Relaxed structures: Im-3m V(111) on P-6m2 InSe(0001)

1 cell of V(111) on 1 of InSe(0001), with [1-10] along [11-20]; the film is strained by −4.4% and −4.4% in the plane and +6.5% along its normal. The learned potential PET-MAD placed the film on the substrate, for up to three pairs of terminations. DFT then relaxed up to 6 Å on each side of the interface, with the rest of the substrate held and the rest of the film rigid, and the same atoms of each slab alone.

The strained slab of Im-3m V(111) alone (V14), relaxed in r2SCAN+rVV10:
14
Lattice="4.026 0 0 -2.013 3.4866 0 0 0 25.6" pbc="T T F"
V 0.034 2.354 7.057
V 2.05 1.191 7.84
V 0.034 0.032 8.585
V 0.036 2.355 9.601
V 2.047 1.194 10.464
V 0.03 0.035 11.39
V 0.03 2.359 12.36
V 2.037 1.201 13.252
V 0.025 0.037 14.159
V 0.025 2.36 15.072
V 2.039 1.197 15.982
V 0.028 0.032 16.984
V 0.031 2.353 17.669
V 2.037 1.191 18.509
